Relaxed surfaces of YNi7O12 (Im-3)

Miller indices refer to the conventional cell with roughly a = 7.2 Å. A slab's termination, or an adsorbate's site, needn't be the most stable one. Unless it was free, the lattice is the bulk crystal's, which may come from another functional.

A (110) slab (28 Ni, 48 O and 4 Y atoms, net moment 11.4 μB), relaxed in RPBE with the first 42 atoms held:
80
Lattice="6.2964 0 0 -2.0988 11.8726 0 0 0 25.582" pbc="T T F"
O 0.561 10.897 6.531
O 2.299 8.624 6.64
O 3.498 2.384 6.846
O -0.797 8.476 7.033
O 0.47 0.419 7.052
O 2.584 6.184 7.196
Ni 2.318 0.879 7.342
Ni 5.176 1.469 7.281
Ni 2.991 4.196 7.322
Ni 1.024 7.428 7.342
Ni 3.973 7.445 7.342
Ni -1.014 10.31 7.343
Ni 2.106 10.304 7.404
O -0.256 6.124 8.016
Ni -0.352 4.301 8.173
O 4.147 0.128 8.262
O 1.448 4.086 8.432
O 3.66 10.077 8.4
O 5.699 2.517 8.859
O 4.175 4.518 8.861
O 1.496 8.21 9.112
O -0.111 10.562 9.13
O 1.886 1.316 9.219
O 3.957 7.287 9.243
Y 0 0 9.965
Ni 3.148 0 9.965
Ni 1.049 2.968 9.965
Ni 4.198 2.968 9.965
Ni -1.049 5.936 9.965
Y 2.099 5.936 9.965
Ni 0 8.904 9.965
Ni 3.148 8.904 9.965
O 0.097 4.521 10.665
O 2.196 10.457 10.665
O 4.294 1.313 10.842
O 2.67 3.611 10.842
O 0.097 7.25 10.842
O -1.528 9.547 10.842
O 0.571 1.922 11.541
O 4.101 5.834 11.541
O 2.67 7.858 11.541
O -0.097 11.77 11.541
O 1.52 5.533 12.406
O 3.626 11.467 12.41
Ni 2.112 1.493 12.456
Ni 5.265 1.471 12.547
Ni 3.139 4.475 12.545
Ni 1.056 7.415 12.545
Ni 4.197 7.429 12.476
O 4.744 3.36 12.644
Ni -0.026 4.436 12.573
Ni -1.06 10.404 12.563
Ni 2.087 10.364 12.567
O 0.552 9.293 12.672
O 3.628 1.038 13.43
O 2.16 3.08 13.421
O -0.58 6.948 13.425
O 4.214 8.994 13.483
O -0.194 1.633 14.41
O 3.569 5.209 14.408
O 1.894 7.546 14.391
O -0.6 11.166 14.388
O -0.254 4.262 14.523
O 1.909 10.248 14.48
Y 4.013 2.849 14.928
Y -0.171 8.795 14.983
Ni 3.122 0.022 15.057
Ni 1.056 2.903 15.067
Ni 5.199 5.945 15.056
Ni 3.137 8.853 15.135
Ni 1.922 5.798 15.235
Ni 4.05 11.756 15.231
O 2.287 1.602 15.763
O 4.402 7.529 15.777
O 4.615 0.53 15.983
O 2.047 4.131 15.982
O 0.391 6.412 15.982
O 4.225 10.119 15.972
O 2.298 8.767 16.959
O 1.091 9.171 17.087

A (110) slab with C added as an adsorbate (1 C, 28 Ni, 48 O and 4 Y atoms, net moment 8.1 μB), relaxed in RPBE with the first 42 atoms held:
81
Lattice="6.2964 0 0 -2.0988 11.8726 0 0 0 25.582" pbc="T T F"
O 1.12 9.196 6.007
O 2.317 8.759 6.144
O 4.639 0.532 7.093
O 2.065 4.147 7.088
O 0.415 6.425 7.095
O 4.252 10.133 7.114
O 2.309 1.614 7.303
O 4.425 7.541 7.296
Ni 1.943 5.81 7.847
Ni 3.155 8.87 7.945
Ni 4.074 11.768 7.859
Ni 3.145 0.026 8.012
Ni 1.071 2.92 7.999
Ni 5.222 5.951 8.015
Y 4.035 2.865 8.139
Y -0.147 8.812 8.098
O -0.226 4.279 8.565
O 1.926 10.259 8.616
O -0.178 1.648 8.667
O 3.589 5.217 8.671
O 1.917 7.554 8.702
O -0.581 11.189 8.709
O 3.639 1.051 9.626
O 2.177 3.084 9.633
O -0.564 6.954 9.638
O 4.248 8.996 9.58
O 4.768 3.372 10.427
O 0.571 9.308 10.427
Ni 2.099 1.484 10.546
Ni 5.247 1.484 10.546
Ni 0 4.452 10.546
Ni 3.148 4.452 10.546
Ni 1.049 7.42 10.546
Ni 4.198 7.42 10.546
Ni -1.049 10.389 10.546
Ni 2.099 10.389 10.546
O 1.528 5.533 10.665
O 3.627 11.469 10.665
O 0.571 1.922 11.541
O 4.101 5.834 11.541
O 2.67 7.858 11.541
O -0.097 11.77 11.541
O 0.14 7.279 12.237
O -1.527 9.549 12.24
O 4.418 1.345 12.389
O 0.132 4.528 12.447
O 2.24 10.513 12.42
O 2.71 3.713 12.479
Y 2.058 6.079 13.041
Y -2.008 11.791 12.974
Ni 3.167 0.004 13.101
Ni 1.101 2.942 13.134
Ni -1.058 6.014 13.114
Ni 0.022 8.945 13.073
Ni 3.139 8.945 13.135
Ni 4.22 2.97 13.284
O 3.985 7.31 13.844
O 1.901 1.328 13.882
O -0.099 10.568 13.945
O 1.505 8.31 13.965
O 5.83 2.522 14.259
O 4.198 4.464 14.432
O 0.106 6.031 14.734
O 3.633 10.114 14.719
O 4.068 0.144 14.948
Ni -0.221 4.247 14.923
Ni 2.34 0.646 15.642
O 2.529 6.172 15.651
Ni 0.956 7.459 15.691
Ni 3.884 7.482 15.7
Ni 2.09 10.287 15.737
Ni 5.254 1.466 15.789
Ni -1.05 10.3 15.773
Ni 3.08 4.236 15.945
O -0.839 8.435 16.032
O 0.539 0.395 16.081
O 3.595 2.375 16.207
O 2.261 8.598 16.469
O 0.527 10.886 16.64
C 2.12 4.1 17.437
O 1.556 4.009 18.434

A (110) slab with C added as an adsorbate (1 C, 28 Ni, 48 O and 4 Y atoms, net moment 11.5 μB), relaxed in RPBE with the first 42 atoms held:
81
Lattice="6.2964 0 0 -2.0988 11.8726 0 0 0 25.582" pbc="T T F"
O 0.561 10.897 6.531
O 2.299 8.624 6.64
O 3.498 2.384 6.846
O -0.797 8.476 7.033
O 0.47 0.419 7.052
O 2.584 6.184 7.196
Ni 2.318 0.879 7.342
Ni 5.176 1.469 7.281
Ni 2.991 4.196 7.322
Ni 1.024 7.428 7.342
Ni 3.973 7.445 7.342
Ni -1.014 10.31 7.343
Ni 2.106 10.304 7.404
O -0.256 6.124 8.016
Ni -0.352 4.301 8.173
O 4.147 0.128 8.262
O 1.448 4.086 8.432
O 3.66 10.077 8.4
O 5.699 2.517 8.859
O 4.175 4.518 8.861
O 1.496 8.21 9.112
O -0.111 10.562 9.13
O 1.886 1.316 9.219
O 3.957 7.287 9.243
Y 0 0 9.965
Ni 3.148 0 9.965
Ni 1.049 2.968 9.965
Ni 4.198 2.968 9.965
Ni -1.049 5.936 9.965
Y 2.099 5.936 9.965
Ni 0 8.904 9.965
Ni 3.148 8.904 9.965
O 0.097 4.521 10.665
O 2.196 10.457 10.665
O 4.294 1.313 10.842
O 2.67 3.611 10.842
O 0.097 7.25 10.842
O -1.528 9.547 10.842
O 0.571 1.922 11.541
O 4.101 5.834 11.541
O 2.67 7.858 11.541
O -0.097 11.77 11.541
O 1.524 5.532 12.406
O 3.619 11.461 12.417
Ni 2.111 1.495 12.457
Ni 3.14 4.474 12.55
Ni 1.063 7.409 12.547
Ni 4.222 7.427 12.451
Ni 5.264 1.469 12.552
O 4.744 3.36 12.648
Ni -0.027 4.439 12.578
Ni -1.06 10.407 12.559
Ni 2.066 10.372 12.561
O 0.549 9.29 12.663
O 3.623 1.032 13.431
O 2.156 3.079 13.426
O -0.571 6.927 13.421
O 4.3 8.983 13.454
O -0.202 1.63 14.43
O 3.566 5.203 14.422
O 1.895 7.563 14.397
O -0.62 11.139 14.425
O -0.259 4.267 14.534
O 1.888 10.226 14.483
Y 4.01 2.845 14.924
Y -0.157 8.768 14.981
Ni 3.174 8.85 15.025
Ni 3.106 0.021 15.057
Ni 1.048 2.909 15.075
Ni 5.193 5.95 15.069
Ni 1.921 5.81 15.243
Ni 4.029 11.743 15.246
O 2.28 1.605 15.771
O 4.373 7.541 15.761
O 4.59 0.517 16.001
O 2.03 4.145 15.995
O 0.389 6.462 15.99
O 4.128 10.077 16
O 0.858 9.451 17.487
C 1.483 9.805 18.422
O 2.088 10.145 19.36

A (110) slab with O added as an adsorbate (28 Ni, 49 O and 4 Y atoms, net moment 5.7 μB), relaxed in RPBE with the first 42 atoms held:
81
Lattice="6.2964 0 0 -2.0988 11.8726 0 0 0 25.582" pbc="T T F"
O 1.12 9.196 6.007
O 2.317 8.759 6.144
O 4.639 0.532 7.093
O 2.065 4.147 7.088
O 0.415 6.425 7.095
O 4.252 10.133 7.114
O 2.309 1.614 7.303
O 4.425 7.541 7.296
Ni 1.943 5.81 7.847
Ni 3.155 8.87 7.945
Ni 4.074 11.768 7.859
Ni 3.145 0.026 8.012
Ni 1.071 2.92 7.999
Ni 5.222 5.951 8.015
Y 4.035 2.865 8.139
Y -0.147 8.812 8.098
O -0.226 4.279 8.565
O 1.926 10.259 8.616
O -0.178 1.648 8.667
O 3.589 5.217 8.671
O 1.917 7.554 8.702
O -0.581 11.189 8.709
O 3.639 1.051 9.626
O 2.177 3.084 9.633
O -0.564 6.954 9.638
O 4.248 8.996 9.58
O 4.768 3.372 10.427
O 0.571 9.308 10.427
Ni 2.099 1.484 10.546
Ni 5.247 1.484 10.546
Ni 0 4.452 10.546
Ni 3.148 4.452 10.546
Ni 1.049 7.42 10.546
Ni 4.198 7.42 10.546
Ni -1.049 10.389 10.546
Ni 2.099 10.389 10.546
O 1.528 5.533 10.665
O 3.627 11.469 10.665
O 0.571 1.922 11.541
O 4.101 5.834 11.541
O 2.67 7.858 11.541
O -0.097 11.77 11.541
O 4.384 1.316 12.309
O 2.762 3.696 12.323
O 0.108 7.239 12.284
O -1.524 9.551 12.268
O 0.112 4.542 12.418
O 2.24 10.495 12.425
Y 2.079 5.994 12.972
Y -2.029 11.858 13.031
Ni 1.104 2.973 13.096
Ni 0.019 8.913 13.108
Ni 1.073 11.868 13.086
Ni 4.29 2.969 13.152
Ni 5.212 5.967 13.179
Ni 3.13 8.919 13.154
O 1.939 1.322 13.833
O 3.942 7.304 13.875
O 1.497 8.221 13.987
O -0.059 10.557 13.963
O 5.791 2.371 14.066
O 4.33 4.507 14.249
O 1.487 4.158 14.555
O 3.63 10.137 14.708
O 4.134 0.232 15.013
O -0.259 6.203 15.249
Ni -0.251 4.286 15.302
Ni 2.347 0.718 15.616
Ni 2.997 4.239 15.672
Ni 1.046 7.474 15.777
Ni 4.009 7.46 15.776
Ni 2.117 10.346 15.751
Ni -1.058 10.363 15.754
Ni 5.175 1.654 15.858
O 0.543 0.45 15.999
O 2.63 6.2 15.953
O 3.41 2.428 16.123
O -0.819 8.549 16.084
O 2.317 8.66 16.464
O 0.526 10.954 16.618
O -0.447 3.137 16.66

A (110) slab with O added as an adsorbate (28 Ni, 49 O and 4 Y atoms, net moment 9.5 μB), relaxed in RPBE with the first 42 atoms held:
81
Lattice="6.2964 0 0 -2.0988 11.8726 0 0 0 25.582" pbc="T T F"
O 0.561 10.897 6.531
O 2.299 8.624 6.64
O 3.498 2.384 6.846
O -0.797 8.476 7.033
O 0.47 0.419 7.052
O 2.584 6.184 7.196
Ni 2.318 0.879 7.342
Ni 5.176 1.469 7.281
Ni 2.991 4.196 7.322
Ni 1.024 7.428 7.342
Ni 3.973 7.445 7.342
Ni -1.014 10.31 7.343
Ni 2.106 10.304 7.404
O -0.256 6.124 8.016
Ni -0.352 4.301 8.173
O 4.147 0.128 8.262
O 1.448 4.086 8.432
O 3.66 10.077 8.4
O 5.699 2.517 8.859
O 4.175 4.518 8.861
O 1.496 8.21 9.112
O -0.111 10.562 9.13
O 1.886 1.316 9.219
O 3.957 7.287 9.243
Y 0 0 9.965
Ni 3.148 0 9.965
Ni 1.049 2.968 9.965
Ni 4.198 2.968 9.965
Ni -1.049 5.936 9.965
Y 2.099 5.936 9.965
Ni 0 8.904 9.965
Ni 3.148 8.904 9.965
O 0.097 4.521 10.665
O 2.196 10.457 10.665
O 4.294 1.313 10.842
O 2.67 3.611 10.842
O 0.097 7.25 10.842
O -1.528 9.547 10.842
O 0.571 1.922 11.541
O 4.101 5.834 11.541
O 2.67 7.858 11.541
O -0.097 11.77 11.541
O 3.709 11.474 12.3
O 1.518 5.55 12.396
Ni 2.082 1.474 12.505
Ni 5.25 1.463 12.545
Ni 4.22 7.399 12.474
Ni 2.201 10.421 12.515
O 4.712 3.384 12.644
Ni -0.063 4.499 12.573
Ni 3.111 4.486 12.555
Ni 1.061 7.447 12.577
Ni -0.999 10.352 12.572
O 0.656 9.335 12.828
O -0.583 6.772 13.352
O 3.558 1.049 13.546
O 2.156 3.063 13.482
O 4.347 8.91 13.527
O -0.235 1.648 14.331
O 2.427 10.56 14.337
O -0.596 11.06 14.335
O 3.53 5.23 14.434
O 1.872 7.575 14.373
O -0.332 4.281 14.546
Y 4.078 2.887 14.869
Ni 0.969 2.967 15.056
Ni 5.145 5.982 15.084
Ni 3.11 8.907 15.097
Ni 1.086 11.737 15.088
Y -0.223 8.791 15.245
Ni 4.033 11.757 15.236
Ni 1.899 5.832 15.255
O 4.292 7.514 15.83
O 1.937 1.352 15.897
O 4.57 0.65 16.011
O 1.992 4.133 15.982
O 0.353 6.45 15.998
O 4.171 10.074 16.064
O 0.929 0.707 16.53
O 1.666 9.181 16.537
O 0.911 10.361 16.568

A (110) slab (28 Ni, 48 O and 4 Y atoms, net moment 11.3 μB), relaxed in RPBE with the first 34 atoms held:
80
Lattice="6.2964 0 0 -2.0988 11.8726 0 0 0 25.582" pbc="T T F"
O 3.627 1.047 10.801
O 2.196 3.071 10.801
O -0.571 6.983 10.801
O 4.294 9.007 10.801
O 4.768 3.372 11.677
O 0.571 9.308 11.677
Ni 2.099 1.484 11.796
Ni 5.247 1.484 11.796
Ni 0 4.452 11.796
Ni 3.148 4.452 11.796
Ni 1.049 7.42 11.796
Ni 4.198 7.42 11.796
Ni -1.049 10.389 11.796
Ni 2.099 10.389 11.796
O 1.528 5.533 11.915
O 3.627 11.469 11.915
O 0.571 1.922 12.791
O 4.101 5.834 12.791
O 2.67 7.858 12.791
O -0.097 11.77 12.791
O 4.294 1.313 13.49
O 2.67 3.611 13.49
O 0.097 7.25 13.49
O -1.528 9.547 13.49
O 0.097 4.521 13.667
O 2.196 10.457 13.667
Y 0 0 14.367
Ni 3.148 0 14.367
Ni 1.049 2.968 14.367
Ni 4.198 2.968 14.367
Ni -1.049 5.936 14.367
Y 2.099 5.936 14.367
Ni 0 8.904 14.367
Ni 3.148 8.904 14.367
O 1.118 9.226 7.225
O 2.312 8.79 7.362
O 4.635 0.531 8.31
O 2.061 4.149 8.308
O 0.42 6.424 8.321
O 4.246 10.134 8.342
O 2.297 1.606 8.502
O 4.419 7.542 8.515
Ni 1.945 5.807 9.081
Ni 4.066 11.768 9.088
Ni 3.135 0.02 9.225
Ni 1.065 2.916 9.215
Ni 5.219 5.948 9.233
Ni 3.16 8.871 9.185
Y -0.141 8.811 9.326
Y 4.036 2.857 9.359
O -0.226 4.278 9.802
O -0.178 1.646 9.9
O 3.59 5.216 9.903
O 1.929 7.553 9.943
O 1.937 10.262 9.859
O -0.583 11.186 9.936
O 1.886 1.316 15.112
O 3.957 7.287 15.088
O 1.496 8.208 15.219
O -0.112 10.561 15.202
O 5.699 2.517 15.472
O 4.176 4.518 15.47
O 1.448 4.086 15.9
O 3.657 10.078 15.933
O 4.141 0.129 16.076
Ni -0.351 4.301 16.159
O -0.255 6.124 16.316
Ni 2.103 10.303 16.931
Ni 2.319 0.877 16.989
Ni 2.992 4.195 17.01
Ni 1.026 7.426 16.989
Ni 3.972 7.446 16.989
Ni -1.017 10.311 16.99
Ni 5.177 1.468 17.051
O 2.584 6.182 17.133
O 0.471 0.418 17.277
O -0.801 8.478 17.299
O 3.499 2.385 17.486
O 2.3 8.621 17.692
O 0.559 10.895 17.804
